Relaxed structures: Ti3Zr on amorphous SiO2

The learned potential PET-MAD made the oxide and the electrode by melting and quenching. DFT then relaxed the atoms toward forces of 0.1 eV/Å.

A periodic stack of oxide and electrode (O68Si34Ti48Zr16), relaxed in r2SCAN:
166
Lattice="10.5 0 0 0 10.5 0 0 0 24.5032" pbc="T T T"
O 6.514 3.6 0.181
Si 4.048 6.131 0.299
O 7.926 0.028 0.429
O 9.311 3.142 0.417
Si 6.834 5.152 0.431
O 3.067 4.834 0.451
O 5.428 9.831 0.528
O 0.709 5.894 0.779
Si 0.518 7.508 0.805
O 5.494 5.854 0.922
Si 4.054 0.128 0.988
O 9.419 7.737 0.988
O 3.479 7.369 1.135
Si 1.737 4.803 1.395
O 8.052 5.43 1.458
O 4.113 1.622 1.606
O 1.035 3.347 1.55
Si 8.32 0.539 1.939
Si 10.018 2.819 1.852
O 9.816 1.192 1.991
Si 8.565 6.848 2.022
O 1.292 8.168 2.069
O 3.36 9.764 2.149
O 7.29 1.714 2.336
Si 2.894 8.239 2.361
O 7.223 7.625 2.471
O 5.455 3.501 2.93
O 2.172 5.295 2.869
Si 4.244 2.358 3.039
O 8.17 9.923 3.116
O 9.414 3.516 3.199
O 9.544 6.72 3.329
Si 6.473 2.366 3.564
Si 7.225 8.727 3.647
O 2.874 2.893 3.655
O 3.449 7.833 3.835
O 5.202 1.42 4.023
O 5.742 9.131 4.035
Si 2.354 4.366 4.192
O 7.436 2.768 4.786
Si 8.843 3.703 4.772
O 8.065 5.242 4.829
Si 8.901 6.64 4.802
Si 4.423 8.645 4.875
O 0.99 4.248 5.01
O 7.907 7.968 4.982
O 3.492 5.015 5.121
O 3.647 9.84 5.602
O 9.823 6.498 6.124
O 5.074 7.863 6.216
Ti 0.311 4.412 6.79
Si 3.497 4.793 6.779
Ti 6.893 8.313 7.202
Ti 8.682 2.826 7.306
Ti 8.18 5.598 7.318
Ti 4.177 9.593 7.405
Zr 5.658 3.5 7.672
Ti 4.951 6.634 7.943
Ti 2.888 2.268 7.97
Zr 10.452 7.459 7.98
Ti 6.526 0.427 8.212
Ti 1.777 10.366 8.92
Zr 9.015 10.465 8.881
Zr 2.162 4.888 9.069
Ti 0.219 2.489 9.214
Ti 2.74 7.884 9.245
Ti 9.724 5.069 9.479
Ti 4.438 0.773 9.668
Ti 7.659 2.671 9.704
Ti 6.721 5.276 9.717
Ti 5.426 8.678 9.807
Zr 8.17 7.665 9.999
Ti 4.772 3.488 10.346
Ti 2.342 1.921 10.664
Ti 3.928 6.341 10.775
Ti 0.529 7.301 10.866
Zr 7.008 0.442 11.347
Zr 0.158 10.166 11.3
Ti 3.009 9.682 11.386
Ti 0.966 4.719 11.771
Ti 9.442 2.42 11.861
Ti 8.706 5.419 11.994
Ti 6.877 3.316 12.304
Ti 5.747 5.797 12.382
Ti 3.387 4.221 12.683
Zr 4.339 1.526 12.858
Ti 8.351 8.824 12.851
Ti 2.564 7.267 13.01
Ti 1.329 1.989 13.105
Zr 5.253 8.727 13.083
Ti 10.473 7.302 13.757
Ti 1.518 9.747 13.766
Ti 10.158 4.02 13.91
Ti 9.57 0.717 14.216
Zr 6.714 0.525 14.4
Zr 7.468 6.437 14.426
Ti 5.255 3.98 14.696
Ti 1.915 5.214 14.813
Ti 7.824 3.327 14.859
Ti 4.572 6.436 15.012
Zr 2.709 2.496 15.445
Ti 3.789 10.149 15.457
Ti 8.889 8.68 15.712
Ti 9.868 5.728 15.914
Zr 2.116 7.702 15.96
Ti 0.88 0.005 16.161
Ti 5.998 8.772 16.181
Zr 10.141 2.724 16.505
Ti 5.68 2.217 16.584
Ti 8.024 0.499 16.721
Zr 6.747 5.393 16.945
Ti 1.476 4.657 17.514
Zr 4.09 4.333 17.563
Ti 2.257 1.768 17.77
O 6.536 1.284 18.225
Si 7.4 8.545 18.315
Ti 4.938 10.466 18.318
O 8.993 1.857 18.528
O 6.93 6.872 18.73
Si 0.08 1.957 19.212
O 3.212 0.84 19.264
Si 7.583 1.817 19.372
O 1.498 5.386 19.563
O 4.68 2.845 19.856
O 7.243 3.289 19.925
O 5.515 5.227 20.039
O 7.732 8.815 20.002
O 5.441 10.009 20.121
O 10.377 3.345 20.216
Si 6.57 6.478 20.278
O 10.46 0.788 20.357
Si 3.516 1.869 20.469
O 7.607 0.83 20.628
Si 5.829 3.734 20.559
Si 1.229 4.07 20.66
O 2.347 2.933 20.847
Si 1.723 6.43 20.888
O 3.234 6.941 20.857
Si 6.855 9.893 20.892
O 7.875 5.853 20.994
O 0.77 7.688 21.191
O 5.738 7.459 21.264
O 3.954 1.142 21.825
Si 0.195 0.519 21.915
O 1.399 5.155 21.884
Si 4.274 7.517 21.966
O 1.7 10.473 22.061
O 5.719 3.565 22.154
O 3.889 9.017 22.369
O 9.845 9.698 22.354
Si 8.502 5.787 22.488
Si 10.459 8.207 22.524
O 6.832 9.709 22.55
Si 3.193 10.448 22.62
O 9.444 4.482 22.695
O 9.281 7.153 22.743
O 10.464 1.876 22.81
O 7.96 2.4 22.812
O 4.19 6.542 23.244
Si 6.48 2.745 23.333
Si 9.37 2.974 23.319
O 7.257 5.778 23.504
O 5.846 1.328 23.677
O 0.915 8.133 23.854
Si 6.574 10.411 24.009
O 3.116 0.239 24.188

A periodic stack of oxide and electrode (O68Si34Ti48Zr16), relaxed in r2SCAN:
166
Lattice="10.5 0 0 0 10.5 0 0 0 26.4606" pbc="T T T"
O 6.869 7.103 0.036
O 2.149 7.154 0.074
O 5.375 4.861 0.249
Si 3.467 8.038 0.455
Si 5.061 3.323 0.633
O 9.134 3.539 0.745
O 6.512 2.661 0.926
Si 0.053 4.349 0.891
Si 5.877 6.221 0.965
O 1.323 3.354 1.052
O 4.554 7.105 1.193
O 7.588 9.281 1.381
O 3.286 9.28 1.46
Si 7.984 2.751 1.607
O 8.476 1.242 1.84
O 3.931 3.219 1.807
O 2.312 1.085 1.907
Si 2.394 2.689 2.072
O 10.403 5.336 2.164
O 6.685 5.835 2.314
Si 8.401 10.237 2.393
O 9.905 9.713 2.587
Si 2.831 10.256 2.666
O 7.769 3.5 3.024
Si 7.303 4.962 3.538
O 1.766 9.401 3.508
O 1.908 3.045 3.554
Si 10.204 5.875 3.678
O 3.91 0.238 3.785
O 10.481 7.453 3.756
Si 0.244 9.03 3.784
O 7.702 10.161 3.836
O 8.646 5.652 4.13
O 4.429 6.802 4.119
O 6.096 4.758 4.621
O 0.807 5.186 4.632
Si 1.855 3.953 4.887
O 3.403 4.486 5.031
Si 4.668 5.423 4.989
O 6.389 8.251 5.133
O 10.372 9.63 5.24
Si 7.001 9.753 5.208
Si 4.229 0.075 5.391
Si 4.874 7.75 5.387
O 5.839 0.305 5.511
O 3.922 8.982 5.722
O 1.383 3.164 6.165
O 3.531 1.031 6.445
O 4.832 6.384 6.392
O 8.058 9.758 6.448
Si 9.679 9.472 6.676
O 9.947 8.026 7.376
O 9.944 0.063 7.848
Ti 1.749 3.092 8.008
Si 3.958 1.441 8.097
Zr 0.938 6.512 8.238
Ti 4.256 6.039 8.427
Ti 7.769 10.447 8.588
Zr 6.674 2.605 8.902
Ti 8.57 7.217 8.947
Ti 0.132 9.134 9.228
Zr 10.198 1.573 9.627
Ti 4.029 3.52 9.583
Ti 9.323 4.704 9.578
Ti 2.755 8.518 9.695
Ti 5.331 0.347 9.992
Zr 5.846 8.072 10.008
Ti 2.424 1.319 10.246
Zr 1.5 4.554 10.442
Ti 6.267 5.012 10.352
Ti 10.409 7.034 10.831
Ti 8.488 9.094 10.88
Ti 3.88 6.322 11.03
Ti 7.929 1.192 11.169
Ti 7.945 6.506 11.626
Ti 0.768 10.09 11.786
Zr 5.418 2.416 11.909
Ti 3.965 9.158 11.916
Zr 8.585 3.837 12.174
Ti 0.623 2.393 12.438
Ti 1.954 7.622 12.437
Ti 3.26 4.137 12.455
Ti 6.334 10.195 12.832
Ti 5.756 7.46 13.008
Zr 3.206 0.887 13.187
Zr 0.548 5.326 13.282
Ti 5.992 4.872 13.526
Zr 9.335 8.182 13.603
Ti 9.267 0.579 13.84
Ti 7.06 2.242 14.157
Ti 3.535 6.225 14.336
Ti 1.517 9.25 14.5
Ti 4.005 3.365 14.724
Ti 4.359 8.945 14.856
Ti 1.379 1.57 14.958
Ti 8.482 5.783 14.971
Ti 9.534 3.162 15.083
Ti 7.19 9.495 15.355
Ti 1.583 4.28 15.842
Ti 0.649 6.716 15.765
Ti 5.857 6.922 15.829
Zr 5.066 1.15 15.953
Ti 9.916 9.365 16.056
Ti 6.757 4.243 16.34
Ti 7.763 1.609 16.683
Ti 4.081 4.743 16.966
Ti 3.213 7.426 17.072
Ti 8.164 7.462 17.228
Zr 10.475 1.37 17.326
Zr 2.495 10.152 17.288
Ti 2.727 2.572 17.367
Zr 9.459 4.767 17.621
Zr 5.657 9.209 17.728
Si 8.339 9.909 17.943
Ti 0.424 7.994 18.092
Ti 5.389 6.258 18.415
Ti 1.829 5.488 18.465
Zr 5.68 2.749 18.556
O 9.248 6.698 18.842
O 0.341 4.412 19.487
Ti 2.68 8.146 19.554
O 2.686 10.153 19.636
O 0.973 1.822 19.659
O 1.022 6.887 19.977
Si 9.901 6.877 20.312
Si 0.269 3.135 20.422
Si 1.868 0.705 20.517
O 9.242 2.733 20.692
O 9.651 8.399 20.825
O 6.713 2.442 21.094
O 8.625 0.227 21.3
O 2.912 1.665 21.352
Si 8.227 1.764 21.444
O 9.103 5.913 21.357
O 0.786 10.444 21.495
Si 9.838 9.723 21.704
O 6.543 6.897 21.773
O 0.972 3.262 21.898
O 3.665 6.989 21.974
O 3.303 4.346 22.183
Si 2.503 2.925 22.309
Si 7.846 6.085 22.373
Si 5.198 7.232 22.625
Si 6.755 3.104 22.669
O 7.247 4.63 22.753
O 8.036 2.15 23.04
Si 3.427 5.704 23.055
O 5.35 8.697 23.259
O 9.665 9.292 23.252
O 5.406 2.798 23.459
O 8.403 6.93 23.642
O 4.912 6.008 23.711
O 2.821 2.403 23.81
O 2.303 5.758 24.207
Si 9.441 8.037 24.243
O 4.528 0.432 24.303
Si 4.299 2.018 24.362
O 0.385 7.395 24.534
Si 5.061 9.462 24.66
Si 1.321 6.382 25.361
O 3.969 8.616 25.485
O 6.419 9.552 25.522
O 8.851 8.577 25.641
O 4.402 2.542 25.86
O 0.385 5.242 26.033
Si 7.426 8.621 26.384

A periodic stack of oxide and electrode (O68Si34Ti48Zr16), relaxed in r2SCAN:
166
Lattice="10.5 0 0 0 10.5 0 0 0 27.3857" pbc="T T T"
O 5.56 8.626 0.003
Si 9.238 7.552 0.966
O 3.205 0.177 1.299
O 6.581 0.237 1.348
O 7.808 8.257 1.28
Si 6.417 9.092 1.304
Si 5.623 1.54 1.362
O 10.421 8.521 1.48
O 9.519 6.125 1.709
O 6.269 2.98 1.865
O 1.061 0.214 2.359
O 1.643 5.699 2.38
O 4.021 4.462 2.466
O 4.446 1.761 2.593
Si 2.575 0.823 2.704
O 5.624 8.813 2.665
Si 0.181 9.468 2.739
Si 0.073 5.475 2.762
Si 5.02 3.295 2.923
O 10.341 3.882 2.913
O 1.993 2.342 3.037
O 3.836 7.005 2.998
Si 3.069 5.604 3.147
O 9.248 9.95 3.357
Si 0.664 2.826 3.837
Si 4.98 7.842 3.769
O 0.919 8.707 3.985
O 3.043 0.149 4.087
O 10.353 6.145 4.209
O 10.111 1.713 4.333
O 6.144 6.878 4.34
O 5.376 3.503 4.469
Si 9.277 0.394 4.669
O 2.903 5.292 4.737
O 4.368 8.626 5.024
O 7.787 0.699 5.106
O 5.173 0.65 5.248
O 1.172 3.496 5.224
Si 3.837 10.106 5.44
Si 0.849 9.065 5.549
O 8.452 7.249 5.605
O 7.148 4.974 5.721
Si 9.882 6.511 5.689
Si 6.959 6.601 5.713
Si 5.993 3.876 5.91
O 10.066 10.057 5.876
Si 2.178 4.508 6.003
Si 6.52 0.929 6.061
O 2.19 9.697 6.168
O 0.493 7.631 6.29
O 6.64 2.504 6.557
O 9.9 5.266 6.674
O 6.232 7.134 7.023
O 5.02 4.322 7.117
O 4.158 10.157 7.169
O 6.684 0.008 7.402
Ti 0.311 4.762 8.227
Ti 1.38 7.508 8.322
Zr 3.365 4.995 8.409
Si 5.295 9.886 8.384
Zr 2.414 10.109 8.478
Zr 9.992 10.013 8.605
Zr 9.15 2.509 8.933
Zr 6.107 3.473 8.913
Zr 6.234 7.288 9.031
Ti 7.351 0.637 9.344
Ti 1.325 2.239 9.314
Ti 4.115 1.737 9.625
Ti 9.413 7.184 9.614
Ti 1.21 5.989 10.371
Ti 7.835 5.253 10.48
Zr 3.558 7.696 10.497
Ti 5.385 10.075 10.812
Ti 2.802 3.623 11.1
Ti 5.054 5.072 11.128
Ti 0.672 8.633 11.117
Ti 8.383 9.184 11.143
Ti 10.019 1.008 11.276
Ti 7.632 2.538 11.339
Zr 10.236 3.893 11.546
Zr 2.557 0.543 11.638
Ti 6.334 7.382 11.923
Ti 5.113 2.303 12.083
Ti 9.397 6.77 12.374
Ti 1.996 5.814 12.776
Ti 7.332 0.464 12.997
Zr 7.236 4.826 13.169
Ti 2.702 8.348 13.284
Ti 9.803 9.764 13.387
Ti 5.189 9.519 13.558
Zr 1.536 2.603 13.847
Ti 4.151 4.229 13.804
Ti 9.144 2.423 14.096
Ti 7.629 8.216 14.159
Ti 4.978 6.923 14.277
Ti 3.969 1.347 14.539
Ti 0.281 7.417 14.56
Ti 0.133 4.812 14.662
Ti 1.539 10.38 14.7
Ti 6.281 2.751 14.759
Ti 2.562 6.27 15.457
Ti 6.643 0.13 15.836
Ti 9.522 0.372 15.934
Zr 8.145 5.648 15.877
Ti 3.878 9.213 15.966
Ti 2.992 3.725 16.289
Ti 5.381 5.172 16.371
Ti 0.311 2.808 16.483
Ti 9.19 8.194 16.627
Ti 6.324 8.013 16.69
Ti 1.38 8.526 16.809
Ti 2.525 1.114 16.938
Ti 5.063 2.261 17.043
Zr 8.042 2.602 16.971
Zr 0.362 5.96 17.459
Ti 3.619 7.272 17.858
Ti 0.338 0.35 18.396
Ti 8.232 9.873 18.427
Zr 5.306 10.031 18.486
Si 2.715 9.622 18.564
Zr 7.858 6.871 18.737
Ti 0.158 8.398 19.481
O 8.667 8.517 20.104
O 6.749 10.146 20.071
O 0.109 0.006 20.351
O 6.494 7.468 20.671
Si 7.314 8.915 20.94
O 1.196 7.954 21.017
O 5.026 5.313 21.394
O 3.957 7.777 21.379
O 2.46 5.721 21.469
Si 5.302 6.899 21.635
O 0.896 2.017 21.813
Si 2.408 7.323 21.807
Si 0.381 0.47 21.861
O 3.204 3.316 22.073
Si 3.647 4.856 22.159
O 7.303 9.135 22.537
Si 1.805 2.907 22.802
O 9.606 0.238 22.917
O 1.366 10.121 22.913
O 5.843 7.093 23.142
O 0.99 4.239 23.297
O 2.354 7.453 23.444
O 3.845 5.336 23.713
Si 6.756 8.249 23.799
Si 0.146 10.078 24.04
O 2.191 2.112 24.155
Si 3.058 6.495 24.561
O 7.967 7.552 24.581
O 10.322 8.609 24.633
O 9.967 5.853 24.741
Si 0.696 4.787 24.81
O 5.837 9.102 24.818
Si 9.45 7.338 25.17
O 0.333 0.646 25.264
O 1.939 5.666 25.403
Si 1.276 1.963 25.485
O 3.967 7.385 25.575
O 0.494 3.402 25.684
Si 4.751 8.757 25.986
O 3.695 9.983 26.151
O 2.257 1.672 26.726
O 9.388 7.359 26.771
Si 3.468 0.713 27.187
O 4.848 1.594 27.325
